Relaxed crystal structures

LiAl2NbN4 (Pmn21), relaxed in r2SCAN:
{"group": "Pmn2_1", "cell": {"a": 6.413, "b": 5.643, "c": 5.061}, "sites": [["Al", "4b", 0.2468, 0.3394, 0], ["Nb", "2a", 0, 0.8317, -0.0022], ["Li", "2a", 0, 0.1721, 0.4919], ["N", "4b", 0.2634, 0.3468, 0.3731], ["N", "2a", 0, 0.8011, 0.381], ["N", "2a", 0, 0.1717, 0.911]]}

AlN (Pmn21), relaxed in r2SCAN:
{"group": "Pmn2_1", "cell": {"a": 3.109, "b": 16.149, "c": 5.028}, "sites": [["Al", "2a", 0, 0.025, 0.44], ["N", "2a", 0, 0.0257, 0.0605], ["Al", "2a", 0, 0.1426, 0.0798], ["N", "2a", 0, 0.142, 0.4612], ["Al", "2a", 0, 0.8052, 0.0806], ["N", "2a", 0, 0.8046, 0.4583], ["Al", "2a", 0, 0.6934, 0.5808], ["N", "2a", 0, 0.6937, 0.9599], ["Al", "2a", 0, 0.3614, 0.5798], ["N", "2a", 0, 0.3614, 0.9598], ["Al", "2a", 0, 0.4724, 0.0802], ["N", "2a", 0, 0.4724, 0.4599]]}

LiAl2NbN4 (P21), relaxed in r2SCAN:
{"group": "P2_1", "cell": {"a": 6.406, "b": 5.001, "c": 22.672, "beta": 90.18}, "sites": [["Nb", "2a", 0.1306, -0.004, 0.0235], ["Li", "2a", 0.6206, 0.9901, 0.0234], ["N", "2a", 0.1154, 0.3829, 0.0188], ["N", "2a", 0.6371, 0.4028, 0.0256], ["Nb", "2a", 0.6333, 0.4962, 0.1095], ["Li", "2a", 0.124, 0.4904, 0.1088], ["N", "2a", 0.6157, 0.884, 0.1143], ["N", "2a", 0.1372, 0.9023, 0.1076], ["Nb", "2a", 0.371, -0.0034, 0.1564], ["Li", "2a", 0.8808, 0.9901, 0.1562], ["N", "2a", 0.3877, 0.3835, 0.1513], ["N", "2a", 0.8697, 0.4018, 0.1574], ["Nb", "2a", 0.8733, 0.5, 0.241], ["Li", "2a", 0.3726, 0.495, 0.2415], ["N", "2a", 0.8726, 0.8874, 0.2478], ["N", "2a", 0.3697, 0.9155, 0.242], ["Al", "2a", 0.1261, 0.0034, 0.2842], ["Al", "2a", 0.6179, 0.0035, 0.2835], ["N", "2a", 0.1127, 0.3803, 0.2856], ["N", "2a", 0.635, 0.381, 0.2857], ["Al", "2a", 0.1238, 0.5054, 0.3638], ["Al", "2a", 0.6236, 0.5056, 0.3638], ["N", "2a", 0.1251, 0.887, 0.3636], ["N", "2a", 0.6214, 0.8873, 0.3632], ["Al", "2a", 0.374, 0.0053, 0.4018], ["Al", "2a", 0.8735, 0.0063, 0.4012], ["N", "2a", 0.374, 0.3872, 0.4014], ["N", "2a", 0.8741, 0.3883, 0.4022], ["Al", "2a", 0.3747, 0.5056, 0.4809], ["Al", "2a", 0.8751, 0.5058, 0.4812], ["N", "2a", 0.375, 0.8879, 0.4811], ["N", "2a", 0.8744, 0.8882, 0.4808]]}

Li4Al8Nb3VN16 (P21), relaxed in r2SCAN:
{"group": "P2_1", "cell": {"a": 6.389, "b": 4.977, "c": 22.477, "beta": 90.33}, "sites": [["Nb", "2a", 0.1304, 0.9964, 0.0232], ["Li", "2a", 0.6198, 0.9893, 0.0233], ["N", "2a", 0.116, 0.3862, 0.0197], ["N", "2a", 0.639, 0.4044, 0.027], ["Nb", "2a", 0.6381, 0.496, 0.112], ["Li", "2a", 0.1213, 0.4898, 0.1113], ["N", "2a", 0.6185, 0.8853, 0.115], ["N", "2a", 0.1341, 0.9022, 0.108], ["Nb", "2a", 0.3705, 0.9965, 0.1563], ["Li", "2a", 0.882, 0.9833, 0.1596], ["N", "2a", 0.3878, 0.3856, 0.1513], ["N", "2a", 0.8693, 0.4028, 0.1642], ["V", "2a", 0.8713, 0.4993, 0.2424], ["Li", "2a", 0.3695, 0.4927, 0.2405], ["N", "2a", 0.8705, 0.8597, 0.2482], ["N", "2a", 0.3676, 0.9156, 0.2421], ["Al", "2a", 0.1196, -0.0015, 0.2826], ["Al", "2a", 0.6209, -0.0014, 0.2819], ["N", "2a", 0.098, 0.3788, 0.2828], ["N", "2a", 0.6456, 0.3793, 0.2827], ["Al", "2a", 0.1196, 0.5034, 0.3621], ["Al", "2a", 0.6252, 0.5036, 0.3619], ["N", "2a", 0.1231, 0.8857, 0.3628], ["N", "2a", 0.6209, 0.8859, 0.3623], ["Al", "2a", 0.3734, 0.003, 0.4008], ["Al", "2a", 0.8723, 0.004, 0.4009], ["N", "2a", 0.3733, 0.3862, 0.3993], ["N", "2a", 0.873, 0.3864, 0.4016], ["Al", "2a", 0.3748, 0.5033, 0.48], ["Al", "2a", 0.8745, 0.5036, 0.4811], ["N", "2a", 0.3754, 0.8866, 0.4809], ["N", "2a", 0.8736, 0.8866, 0.4811]]}

Li5Al10Nb3V2N20 (P21), relaxed in r2SCAN:
{"group": "P2_1", "cell": {"a": 6.369, "b": 4.986, "c": 28.045, "beta": 96.81}, "sites": [["Nb", "2a", 0.7688, 0.4968, 0.0359], ["Li", "2a", 0.2784, 0.4899, 0.0342], ["N", "2a", 0.7903, 0.8849, 0.0398], ["N", "2a", 0.2704, 0.9049, 0.0326], ["Nb", "2a", 0.0576, 0.996, 0.0733], ["Li", "2a", 0.5423, 0.9902, 0.0741], ["N", "2a", 0.0338, 0.3838, 0.0702], ["N", "2a", 0.5536, 0.4014, 0.075], ["Nb", "2a", 0.5741, 0.4924, 0.1432], ["Li", "2a", 0.0704, 0.4885, 0.1438], ["N", "2a", 0.5535, 0.882, 0.1474], ["N", "2a", 0.0969, 0.9005, 0.142], ["V", "2a", 0.3367, 0.9976, 0.1773], ["Li", "2a", 0.8483, 0.9833, 0.1795], ["N", "2a", 0.3451, 0.3548, 0.1739], ["N", "2a", 0.8327, 0.4017, 0.1825], ["V", "2a", 0.868, 0.5, 0.2453], ["Li", "2a", 0.3629, 0.4919, 0.2425], ["N", "2a", 0.8697, 0.859, 0.2495], ["N", "2a", 0.3632, 0.9156, 0.2418], ["Al", "2a", 0.1334, 0.9992, 0.2759], ["Al", "2a", 0.6317, 0.9996, 0.2754], ["N", "2a", 0.112, 0.3784, 0.2772], ["N", "2a", 0.6564, 0.3797, 0.2771], ["Al", "2a", 0.1648, 0.505, 0.3409], ["Al", "2a", 0.669, 0.5055, 0.3408], ["N", "2a", 0.1689, 0.8868, 0.3409], ["N", "2a", 0.6644, 0.8873, 0.3406], ["Al", "2a", 0.4332, 0.0049, 0.372], ["Al", "2a", 0.9327, 0.0058, 0.3717], ["N", "2a", 0.4328, 0.3874, 0.3712], ["N", "2a", 0.9335, 0.3879, 0.3728], ["Al", "2a", 0.4667, 0.5054, 0.4362], ["Al", "2a", 0.9669, 0.5056, 0.4368], ["N", "2a", 0.4669, 0.888, 0.4366], ["N", "2a", 0.9667, 0.8883, 0.4366], ["Al", "2a", 0.2334, 0.0055, 0.4677], ["Al", "2a", 0.7329, 0.0055, 0.4678], ["N", "2a", 0.2337, 0.3882, 0.4676], ["N", "2a", 0.7325, 0.3882, 0.4676]]}

Li8Al16Nb5V3N32 (P1), relaxed in SCAN:
{"group": "P1", "cell": {"a": 6.364, "b": 4.972, "c": 22.301, "alpha": 89.98, "beta": 90.24, "gamma": 90.01}, "sites": [["V", "1a", 0.1334, 0.9983, 0.022], ["Li", "1a", 0.6257, 0.989, 0.0236], ["N", "1a", 0.1263, 0.3572, 0.0196], ["N", "1a", 0.6488, 0.4053, 0.0264], ["Nb", "1a", 0.6423, 0.4969, 0.1113], ["Li", "1a", 0.1256, 0.4878, 0.1071], ["N", "1a", 0.6218, 0.886, 0.1144], ["N", "1a", 0.138, 0.9027, 0.101], ["Nb", "1a", 0.3692, 0.9971, 0.1529], ["Li", "1a", 0.8868, 0.9838, 0.1566], ["N", "1a", 0.3888, 0.3853, 0.1494], ["N", "1a", 0.8761, 0.4024, 0.1626], ["V", "1a", 0.8739, 0.4996, 0.2411], ["Li", "1a", 0.3706, 0.4929, 0.2386], ["N", "1a", 0.8724, 0.86, 0.2464], ["N", "1a", 0.3675, 0.9157, 0.2395], ["Al", "1a", 0.121, 0.9989, 0.2811], ["Al", "1a", 0.6211, 0.9987, 0.2799], ["N", "1a", 0.1001, 0.3787, 0.2818], ["N", "1a", 0.6465, 0.379, 0.2812], ["Al", "1a", 0.1204, 0.5039, 0.3613], ["Al", "1a", 0.6254, 0.5038, 0.3608], ["N", "1a", 0.1238, 0.8858, 0.3618], ["N", "1a", 0.621, 0.886, 0.3609], ["Al", "1a", 0.3738, 0.0033, 0.4], ["Al", "1a", 0.8723, 0.0044, 0.4], ["N", "1a", 0.3738, 0.3862, 0.3988], ["N", "1a", 0.8731, 0.3866, 0.401], ["Al", "1a", 0.3746, 0.5037, 0.4799], ["Al", "1a", 0.8742, 0.504, 0.4808], ["N", "1a", 0.3752, 0.8868, 0.4807], ["N", "1a", 0.8733, 0.8868, 0.4808], ["Nb", "1a", 0.8855, 0.4945, 0.9781], ["Li", "1a", 0.3852, 0.4884, 0.9796], ["N", "1a", 0.9029, 0.8851, 0.9829], ["N", "1a", 0.3535, 0.9029, 0.9771], ["Nb", "1a", 0.3576, 0.9958, 0.8914], ["Li", "1a", 0.8784, 0.9903, 0.8912], ["N", "1a", 0.3791, 0.3844, 0.8879], ["N", "1a", 0.867, 0.4018, 0.8932], ["Nb", "1a", 0.6274, 0.497, 0.8461], ["Li", "1a", 0.1182, 0.4834, 0.8418], ["N", "1a", 0.6094, 0.8856, 0.852], ["N", "1a", 0.1292, 0.9028, 0.8378], ["V", "1a", 0.1273, 0.9995, 0.7591], ["Li", "1a", 0.6287, 0.9936, 0.7617], ["N", "1a", 0.1281, 0.3598, 0.7533], ["N", "1a", 0.6304, 0.4165, 0.7598], ["Al", "1a", 0.8788, 0.499, 0.7188], ["Al", "1a", 0.3778, 0.4992, 0.7193], ["N", "1a", 0.9002, 0.8789, 0.7186], ["N", "1a", 0.3536, 0.8794, 0.7186], ["Al", "1a", 0.8791, 0.0038, 0.6388], ["Al", "1a", 0.3739, 0.004, 0.6389], ["N", "1a", 0.8756, 0.3859, 0.6381], ["N", "1a", 0.3781, 0.386, 0.6386], ["Al", "1a", 0.6257, 0.5034, 0.5997], ["Al", "1a", 0.1267, 0.5044, 0.5997], ["N", "1a", 0.6258, 0.8864, 0.6012], ["N", "1a", 0.126, 0.8867, 0.5989], ["Al", "1a", 0.6247, 0.0037, 0.52], ["Al", "1a", 0.1249, 0.004, 0.5189], ["N", "1a", 0.6242, 0.3867, 0.5192], ["N", "1a", 0.1258, 0.3869, 0.519]]}

Li5Al10Nb3V2N20 (P21/m), relaxed in r2SCAN:
{"group": "P2_1/m", "cell": {"a": 6.726, "b": 4.168, "c": 29.491, "beta": 96.74}, "sites": [["V", "2e", 0.7066, 0.25, 0.9662], ["Li", "2e", 0.2133, 0.25, 0.9662], ["N", "2e", 0.3169, 0.25, 0.0345], ["N", "2e", 0.7544, 0.25, 0.0307], ["V", "2e", 0.5583, 0.25, 0.0661], ["Li", "2e", 0.0453, 0.25, 0.0617], ["N", "2e", 0.4667, 0.25, 0.9327], ["N", "2e", 0.9153, 0.25, 0.9358], ["Nb", "2e", 0.886, 0.25, 0.8664], ["Li", "2e", 0.4157, 0.25, 0.8652], ["N", "2e", 0.0843, 0.25, 0.1338], ["N", "2e", 0.6071, 0.25, 0.1311], ["Nb", "2e", 0.8504, 0.25, 0.1704], ["Li", "2e", 0.3753, 0.25, 0.1705], ["N", "2e", 0.1155, 0.25, 0.8317], ["N", "2e", 0.641, 0.25, 0.8262], ["Nb", "2e", 0.6316, 0.25, 0.7591], ["Li", "2e", 0.13, 0.25, 0.7604], ["N", "2e", 0.3689, 0.25, 0.2461], ["N", "2e", 0.8635, 0.25, 0.2389], ["Al", "2e", 0.1203, 0.25, 0.2744], ["Al", "2e", 0.6469, 0.25, 0.2744], ["N", "2e", 0.3698, 0.25, 0.7236], ["N", "2e", 0.8603, 0.25, 0.7235], ["Al", "2e", 0.3315, 0.25, 0.6593], ["Al", "2e", 0.8325, 0.25, 0.6594], ["N", "2e", 0.1646, 0.25, 0.3399], ["N", "2e", 0.6704, 0.25, 0.3397], ["Al", "2e", 0.4334, 0.25, 0.3707], ["Al", "2e", 0.9341, 0.25, 0.3718], ["N", "2e", 0.066, 0.25, 0.6282], ["N", "2e", 0.566, 0.25, 0.6285], ["Al", "2e", 0.0326, 0.25, 0.5633], ["Al", "2e", 0.5328, 0.25, 0.5637], ["N", "2e", 0.4671, 0.25, 0.4361], ["N", "2e", 0.9674, 0.25, 0.4368], ["Al", "2e", 0.2339, 0.25, 0.4676], ["Al", "2e", 0.7327, 0.25, 0.4676], ["N", "2e", 0.2673, 0.25, 0.5325], ["N", "2e", 0.7662, 0.25, 0.5326]]}

Li5Al10Nb3V2N20 (P21), relaxed in SCAN:
{"group": "P2_1", "cell": {"a": 6.357, "b": 4.974, "c": 28.014, "beta": 96.27}, "sites": [["V", "2a", 0.7715, 0.4989, 0.0352], ["Li", "2a", 0.2855, 0.4877, 0.0317], ["N", "2a", 0.7846, 0.8567, 0.0373], ["N", "2a", 0.2648, 0.9049, 0.0277], ["Nb", "2a", 0.0455, 0.9944, 0.0677], ["Li", "2a", 0.5403, 0.989, 0.0681], ["N", "2a", 0.0197, 0.384, 0.0651], ["N", "2a", 0.5676, 0.4007, 0.0707], ["Nb", "2a", 0.5982, 0.4958, 0.1391], ["Li", "2a", 0.0776, 0.49, 0.1382], ["N", "2a", 0.5785, 0.8846, 0.1417], ["N", "2a", 0.0905, 0.9026, 0.1358], ["Nb", "2a", 0.3452, 0.9971, 0.1748], ["Li", "2a", 0.8581, 0.9829, 0.1779], ["N", "2a", 0.3606, 0.3857, 0.1704], ["N", "2a", 0.8479, 0.4026, 0.1816], ["V", "2a", 0.8781, 0.5001, 0.2446], ["Li", "2a", 0.3748, 0.4938, 0.2425], ["N", "2a", 0.8793, 0.8604, 0.2491], ["N", "2a", 0.3741, 0.9165, 0.244], ["Al", "2a", 0.1413, -0.0002, 0.2769], ["Al", "2a", 0.642, -0.0001, 0.2763], ["N", "2a", 0.1201, 0.3796, 0.2771], ["N", "2a", 0.6665, 0.3802, 0.277], ["Al", "2a", 0.1706, 0.5054, 0.3409], ["Al", "2a", 0.6757, 0.5055, 0.3408], ["N", "2a", 0.1742, 0.8873, 0.3414], ["N", "2a", 0.6719, 0.8876, 0.3411], ["Al", "2a", 0.4382, 0.0052, 0.3722], ["Al", "2a", 0.9379, 0.0063, 0.3723], ["N", "2a", 0.4378, 0.3881, 0.3711], ["N", "2a", 0.9384, 0.3884, 0.3729], ["Al", "2a", 0.4692, 0.506, 0.4361], ["Al", "2a", 0.9694, 0.5062, 0.4369], ["N", "2a", 0.4695, 0.8889, 0.4367], ["N", "2a", 0.9693, 0.8891, 0.437], ["Al", "2a", 0.2349, 0.0062, 0.4679], ["Al", "2a", 0.7339, 0.0062, 0.4679], ["N", "2a", 0.2351, 0.389, 0.4676], ["N", "2a", 0.7334, 0.389, 0.4676]]}

Li2Al4NbVN8 (P21), relaxed in r2SCAN:
{"group": "P2_1", "cell": {"a": 6.373, "b": 4.983, "c": 22.239, "beta": 90.72}, "sites": [["Nb", "2a", 0.1349, 0.888, 0.0238], ["Li", "2a", 0.6192, 0.9217, 0.0237], ["N", "2a", 0.1144, 0.5005, 0.0189], ["N", "2a", 0.6334, 0.4719, 0.0266], ["Nb", "2a", 0.6217, 0.5183, 0.1135], ["Li", "2a", 0.1127, 0.4835, 0.1138], ["N", "2a", 0.5959, 0.9072, 0.1181], ["N", "2a", 0.1394, 0.9355, 0.1116], ["V", "2a", 0.3648, 0.0247, 0.1553], ["Li", "2a", 0.8753, 0.0083, 0.1587], ["N", "2a", 0.3774, 0.3812, 0.1514], ["N", "2a", 0.8608, 0.4254, 0.1628], ["V", "2a", 0.8653, 0.5257, 0.2413], ["Li", "2a", 0.361, 0.5184, 0.2373], ["N", "2a", 0.8644, 0.8848, 0.2464], ["N", "2a", 0.3612, 0.9425, 0.2362], ["Al", "2a", 0.1161, 0.025, 0.2793], ["Al", "2a", 0.6139, 0.0256, 0.2786], ["N", "2a", 0.0942, 0.4045, 0.2811], ["N", "2a", 0.6384, 0.4058, 0.2809], ["Al", "2a", 0.117, 0.531, 0.3609], ["Al", "2a", 0.6211, 0.5314, 0.3607], ["N", "2a", 0.121, 0.9129, 0.3607], ["N", "2a", 0.6164, 0.9133, 0.3601], ["Al", "2a", 0.371, 0.0308, 0.3996], ["Al", "2a", 0.87, 0.0317, 0.3992], ["N", "2a", 0.3708, 0.4134, 0.3987], ["N", "2a", 0.8706, 0.414, 0.4007], ["Al", "2a", 0.3742, 0.5312, 0.4801], ["Al", "2a", 0.8742, 0.5314, 0.481], ["N", "2a", 0.3748, 0.914, 0.4805], ["N", "2a", 0.8734, 0.9142, 0.4804]]}
